Relaxed surfaces of MgZnAu (Pnma)

Miller indices refer to the conventional cell with roughly a = 6.5 Å, b = 4.2 Å, c = 7.5 Å. A slab's termination, or an adsorbate's site, needn't be the most stable one. Unless it was free, the lattice is the bulk crystal's, which may come from another functional.

A (102) slab (16 Au, 16 Mg and 16 Zn atoms), relaxed in r2SCAN+rVV10:
48
Lattice="4.1609 0 0 0 14.7978 0 0 0 27.3709" pbc="T T F"
Zn 1.04 13.367 7.323
Mg 3.121 0.468 7.478
Mg 3.121 3.778 8.145
Zn 3.121 6.899 8.061
Au 1.04 1.859 8.507
Au 3.121 9.477 8.551
Au 3.121 12.704 8.615
Au 1.04 5.51 8.768
Zn 1.04 8.074 9.242
Mg 1.04 11.028 9.326
Mg 1.04 14.237 10.018
Zn 3.121 1.65 10.144
Zn 1.04 3.581 10.517
Mg 3.121 5.731 10.758
Zn 3.121 12.025 11.184
Mg 3.121 9.048 11.273
Au 1.04 7.237 11.776
Au 3.121 14.56 11.898
Au 3.121 3.327 12.127
Au 1.04 10.682 12.144
Mg 1.04 1.456 12.686
Zn 1.04 13.208 12.79
Mg 1.04 4.812 13.303
Zn 3.121 6.931 13.444
Zn 1.04 8.745 13.927
Mg 3.121 10.864 14.068
Zn 3.121 2.468 14.581
Mg 3.121 14.22 14.685
Au 3.121 4.994 15.227
Au 1.04 12.349 15.244
Au 1.04 1.115 15.473
Au 3.121 8.438 15.595
Mg 1.04 6.628 16.097
Zn 1.04 3.65 16.187
Mg 1.04 9.944 16.613
Zn 3.121 12.095 16.854
Zn 1.04 14.026 17.226
Mg 3.121 1.439 17.353
Mg 3.121 4.648 18.045
Zn 3.121 7.601 18.129
Au 3.121 10.166 18.602
Au 1.04 2.972 18.756
Au 1.04 6.198 18.82
Au 3.121 13.816 18.864
Mg 1.04 11.898 19.226
Zn 1.04 8.776 19.31
Mg 1.04 0.41 19.892
Zn 3.121 2.309 20.048

A (114) slab (28 Au, 28 Mg and 28 Zn atoms), relaxed in r2SCAN+rVV10:
84
Lattice="7.4816 0 0 1.7749 15.9895 0 0 0 26.8236" pbc="T T F"
Mg 3.075 3.684 7.569
Mg 5.382 1.287 7.665
Au 5.717 4.044 7.946
Zn 6.632 6.357 8.227
Zn 6.893 12.17 8.279
Au 7.589 14.604 8.308
Zn 0.475 2.755 8.389
Au 1.496 10.614 8.61
Zn 2.275 13.08 8.605
Au 2.753 1.29 8.838
Mg 4.905 14.486 8.817
Au 1.346 5.199 8.967
Mg 2.172 15.988 9.17
Mg 3.943 6.144 9.282
Mg 1.149 8.014 9.314
Zn 3.785 9.399 9.279
Au 4.602 11.874 9.548
Zn 4.565 2.878 9.897
Au 5.916 8.043 9.993
Zn 6.787 10.429 10.102
Zn 4.993 0.233 10.223
Au 6.848 2.013 10.818
Mg 6.676 4.899 10.839
Mg 1.882 3.077 10.919
Mg 7.601 13.46 10.867
Mg 2.309 11.168 11.053
Au 2.837 13.956 11.053
Zn 2.381 0.184 11.206
Zn 1.858 6.021 11.398
Au 2.716 8.438 11.604
Au 4.054 4.579 11.702
Zn 5.039 12.762 12.012
Zn 4.888 6.937 12.051
Mg 4.94 9.859 12.313
Mg 7.557 8.281 12.433
Au 7.397 11.23 12.537
Au 6.147 15.101 12.479
Mg 4.607 2.015 12.64
Mg 8.932 15.865 12.628
Zn 7.382 2.979 13.164
Zn 1.909 12.925 13.242
Au 2.039 1.413 13.439
Au 7.757 5.602 13.385
Zn 2.18 10.079 13.582
Zn 2.414 4.036 13.66
Mg 5.188 5 14.184
Mg 2.639 7.139 14.196
Au 5.423 7.904 14.344
Au 4.173 11.775 14.286
Mg 4.014 14.723 14.391
Mg 6.631 13.145 14.51
Zn 4.907 0.078 14.772
Zn 6.532 10.242 14.812
Au 5.741 2.436 15.122
Au 8.854 14.567 15.22
Zn 0.456 0.994 15.426
Zn 7.415 6.831 15.618
Au 1.252 9.049 15.77
Mg 1.78 11.836 15.77
Mg 7.914 3.938 15.904
Mg 3.12 2.116 15.985
Au 2.948 5.002 16.006
Mg 3.97 9.544 15.957
Zn 4.803 6.781 16.601
Zn 4.784 12.576 16.722
Au 5.655 14.962 16.831
Zn 5.231 4.137 16.927
Au 6.969 11.131 17.276
Mg 5.853 0.871 17.542
Zn 7.785 13.606 17.544
Mg 2.94 14.991 17.51
Mg 1.917 7.017 17.653
Au 0.969 1.816 17.857
Au 7.042 5.725 17.985
Mg 6.665 8.518 18.007
Zn 1.814 9.924 18.219
Au 2.593 12.39 18.214
Zn 1.839 4.259 18.435
Au 3.981 8.4 18.515
Zn 4.678 10.834 18.545
Zn 3.164 0.658 18.597
Au 4.079 2.971 18.878
Mg 4.413 5.727 19.158
Mg 6.721 3.331 19.255

A (203) slab (24 Au, 24 Mg and 24 Zn atoms), relaxed in r2SCAN+rVV10:
72
Lattice="4.1609 0 0 0 24.6024 0 0 0 26.7823" pbc="T T F"
Mg 3.121 23.645 7.477
Au 1.04 21.723 7.616
Zn 3.121 2.18 7.696
Zn 1.04 8.724 7.85
Au 1.04 0.716 8.21
Mg 3.121 10.539 8.16
Au 3.121 4.659 8.553
Mg 1.04 19.117 8.652
Zn 3.121 21.151 8.949
Zn 1.04 3.188 9.032
Au 3.121 7.862 9.025
Mg 3.121 13.657 9.305
Au 1.04 11.723 9.41
Mg 1.04 6.111 9.486
Zn 3.121 16.702 9.458
Zn 1.04 23.231 9.731
Au 1.04 15.294 10.102
Mg 3.121 0.662 10.232
Au 3.121 19.082 10.45
Mg 1.04 9.148 10.645
Zn 3.121 11.3 11.007
Mg 3.121 3.868 11.183
Zn 1.04 17.655 11.24
Au 3.121 22.632 11.158
Au 1.04 2.007 11.438
Zn 3.121 6.842 11.464
Mg 1.04 20.718 11.503
Zn 1.04 13.179 11.62
Au 1.04 5.386 12.231
Mg 3.121 15.353 12.166
Au 3.121 9.242 12.556
Mg 1.04 23.954 12.604
Zn 3.121 1.472 13.035
Au 3.121 12.743 13.174
Mg 3.121 18.516 13.214
Zn 1.04 7.778 13.265
Zn 3.121 21.539 13.517
Mg 1.04 10.801 13.569
Au 1.04 16.574 13.609
Zn 1.04 3.242 13.747
Mg 3.121 5.363 14.178
Au 1.04 20.074 14.226
Mg 1.04 13.963 14.616
Au 3.121 23.931 14.551
Zn 3.121 16.138 15.162
Au 3.121 2.707 15.344
Mg 3.121 8.599 15.28
Zn 1.04 22.475 15.318
Zn 3.121 11.661 15.542
Mg 1.04 0.846 15.6
Au 1.04 6.685 15.624
Zn 1.04 18.016 15.776
Mg 3.121 20.168 16.137
Au 1.04 10.235 16.333
Mg 1.04 4.052 16.55
Au 3.121 14.023 16.68
Zn 3.121 6.085 17.051
Zn 1.04 12.615 17.324
Mg 3.121 23.206 17.296
Au 3.121 17.594 17.373
Mg 1.04 15.659 17.477
Zn 3.121 1.527 17.75
Zn 1.04 8.166 17.833
Au 1.04 21.455 17.757
Mg 3.121 10.2 18.131
Au 1.04 0.055 18.229
Au 3.121 3.998 18.572
Mg 1.04 18.777 18.622
Zn 3.121 20.593 18.933
Zn 1.04 2.534 19.086
Au 3.121 7.594 19.167
Mg 1.04 5.671 19.305

A (103) slab (20 Au, 20 Mg and 20 Zn atoms), relaxed in r2SCAN+rVV10:
60
Lattice="4.1609 0 0 0 20.3047 0 0 0 25.7484" pbc="T T F"
Au 3.121 1.306 7.473
Zn 3.121 15.789 7.461
Au 3.121 18.445 7.569
Zn 3.121 5.093 7.853
Mg 3.121 9.176 8.015
Mg 3.121 12.674 8.006
Mg 1.04 3.109 8.113
Zn 1.04 6.545 8.094
Mg 1.04 20.072 8.209
Au 1.04 14.496 8.359
Zn 1.04 17.107 8.387
Au 1.04 10.853 8.626
Au 3.121 6.981 9.675
Zn 3.121 1.037 10.037
Au 3.121 3.661 10.056
Zn 3.121 10.915 10.32
Mg 3.121 14.977 10.281
Mg 3.121 18.356 10.306
Mg 1.04 8.669 10.399
Zn 1.04 12.842 10.379
Mg 1.04 5.321 10.764
Au 1.04 16.638 11.021
Au 1.04 20.093 11.038
Zn 1.04 2.42 11.113
Au 3.121 12.815 12.067
Au 3.121 9.173 12.215
Zn 3.121 6.563 12.323
Zn 3.121 16.554 12.743
Mg 1.04 14.489 12.841
Mg 3.121 0.103 12.908
Mg 3.121 3.607 12.894
Mg 1.04 10.986 12.854
Zn 1.04 18.343 13.006
Zn 1.04 8.03 13.425
Au 1.04 5.42 13.533
Au 1.04 1.778 13.681
Zn 3.121 12.173 14.635
Au 3.121 14.804 14.71
Au 3.121 18.259 14.727
Mg 3.121 9.272 14.984
Mg 3.121 5.924 15.35
Zn 3.121 1.75 15.37
Zn 1.04 3.677 15.428
Mg 1.04 16.541 15.442
Mg 1.04 19.92 15.467
Au 1.04 10.932 15.693
Zn 1.04 13.556 15.712
Au 1.04 7.612 16.073
Au 3.121 3.739 17.122
Au 3.121 0.096 17.389
Zn 3.121 17.79 17.361
Mg 3.121 14.825 17.54
Mg 3.121 11.483 17.636
Mg 1.04 1.919 17.743
Mg 1.04 5.417 17.733
Zn 3.121 8.047 17.654
Zn 1.04 9.5 17.895
Au 1.04 16.452 18.179
Au 1.04 13.287 18.275
Zn 1.04 19.109 18.287
